Relaxed crystal structures

Pr3Mg4Tl4 (Immm), relaxed in r2SCAN:
{"group": "Immm", "cell": {"a": 4.775, "b": 7.706, "c": 15.881}, "sites": [["Pr", "2a", 0, 0, 0], ["Pr", "4j", 0.5, 0, 0.3794], ["Mg", "8l", 0, 0.3053, 0.3273], ["Tl", "4h", 0, 0.1988, 0.5], ["Tl", "4i", 0, 0, 0.2172]]}

BaMg4Si3 (P4/mmm), relaxed in r2SCAN:
{"group": "P4/mmm", "cell": {"a": 4.608, "c": 8.595}, "sites": [["Ba", "1a", 0, 0, 0], ["Mg", "4i", 0, 0.5, 0.3175], ["Si", "1b", 0, 0, 0.5], ["Si", "2h", 0.5, 0.5, 0.1425]]}

Nd2MgGe2 (P4/mbm), relaxed in r2SCAN:
{"group": "P4/mbm", "cell": {"a": 7.465, "c": 4.392}, "sites": [["Nd", "4g", 0.179, 0.679, 0], ["Mg", "2b", 0, 0, 0.5], ["Ge", "4h", 0.3802, 0.8802, 0.5]]}

BaMg2Sn2 (P4/nmm), relaxed in r2SCAN:
{"group": "P4/nmm", "origin": 2, "cell": {"a": 4.918, "c": 24.321}, "sites": [["Ba", "2c", 0.25, 0.25, 0.1287], ["Ba", "2c", 0.25, 0.25, 0.6205], ["Mg", "2a", 0.75, 0.25, 0], ["Mg", "2c", 0.25, 0.25, 0.4342], ["Mg", "4f", 0.75, 0.25, 0.2519], ["Sn", "2b", 0.75, 0.25, 0.5], ["Sn", "2c", 0.25, 0.25, 0.3179], ["Sn", "2c", 0.25, 0.25, 0.8151], ["Sn", "2c", 0.25, 0.25, 0.9341]]}

BaMg2Pb2 (P4/nmm), relaxed in r2SCAN:
{"group": "P4/nmm", "origin": 2, "cell": {"a": 4.985, "c": 12.297}, "sites": [["Ba", "2c", 0.25, 0.25, 0.25], ["Mg", "2a", 0.75, 0.25, 0], ["Mg", "2c", 0.25, 0.25, 0.6351], ["Pb", "2b", 0.75, 0.25, 0.5], ["Pb", "2c", 0.25, 0.25, 0.8661]]}

BaMg2Sn2 (P4/nmm), relaxed in r2SCAN:
{"group": "P4/nmm", "origin": 2, "cell": {"a": 4.902, "c": 12.172}, "sites": [["Ba", "2c", 0.25, 0.25, 0.252], ["Mg", "2a", 0.75, 0.25, 0], ["Mg", "2c", 0.25, 0.25, 0.6344], ["Sn", "2b", 0.75, 0.25, 0.5], ["Sn", "2c", 0.25, 0.25, 0.8652]]}

Ce2MgCu2 (P4/mbm), relaxed in r2SCAN:
{"group": "P4/mbm", "cell": {"a": 7.896, "c": 3.757}, "sites": [["Ce", "4g", 0.1709, 0.6709, 0], ["Mg", "2b", 0, 0, 0.5], ["Cu", "4h", 0.3809, 0.8809, 0.5]]}

Nd2MgNi2 (P4/mbm), relaxed in r2SCAN:
{"group": "P4/mbm", "cell": {"a": 7.506, "c": 3.849}, "sites": [["Nd", "4g", 0.1757, 0.6757, 0], ["Mg", "2b", 0, 0, 0.5], ["Ni", "4h", 0.3838, 0.8838, 0.5]]}

YMgAg (P-62m), relaxed in r2SCAN:
{"group": "P-62m", "cell": {"a": 7.633, "c": 4.187}, "sites": [["Y", "3f", 0.4136, 0, 0], ["Mg", "3g", 0.7563, 0, 0.5], ["Ag", "1a", 0, 0, 0], ["Ag", "2d", "1/3", "2/3", 0.5]]}

BaMg2Ge2 (I4/mmm), relaxed in r2SCAN:
{"group": "I4/mmm", "cell": {"a": 4.666, "c": 11.353}, "sites": [["Ba", "2a", 0, 0, 0], ["Mg", "4d", 0, 0.5, 0.25], ["Ge", "4e", 0, 0, 0.3839]]}

CaMgPd (Pnma), relaxed in r2SCAN:
{"group": "Pnma", "cell": {"a": 7.339, "b": 4.309, "c": 8.48}, "sites": [["Ca", "4c", 0.0304, 0.25, 0.1758], ["Mg", "4c", 0.139, 0.25, 0.5615], ["Pd", "4c", 0.2709, 0.25, 0.8751]]}

MgCuAl2 (Cmcm), relaxed in r2SCAN:
{"group": "Cmcm", "cell": {"a": 3.989, "b": 9.224, "c": 7.052}, "sites": [["Mg", "4c", 0, 0.0653, 0.25], ["Cu", "4c", 0, 0.7807, 0.25], ["Al", "8f", 0, 0.3548, 0.0554]]}
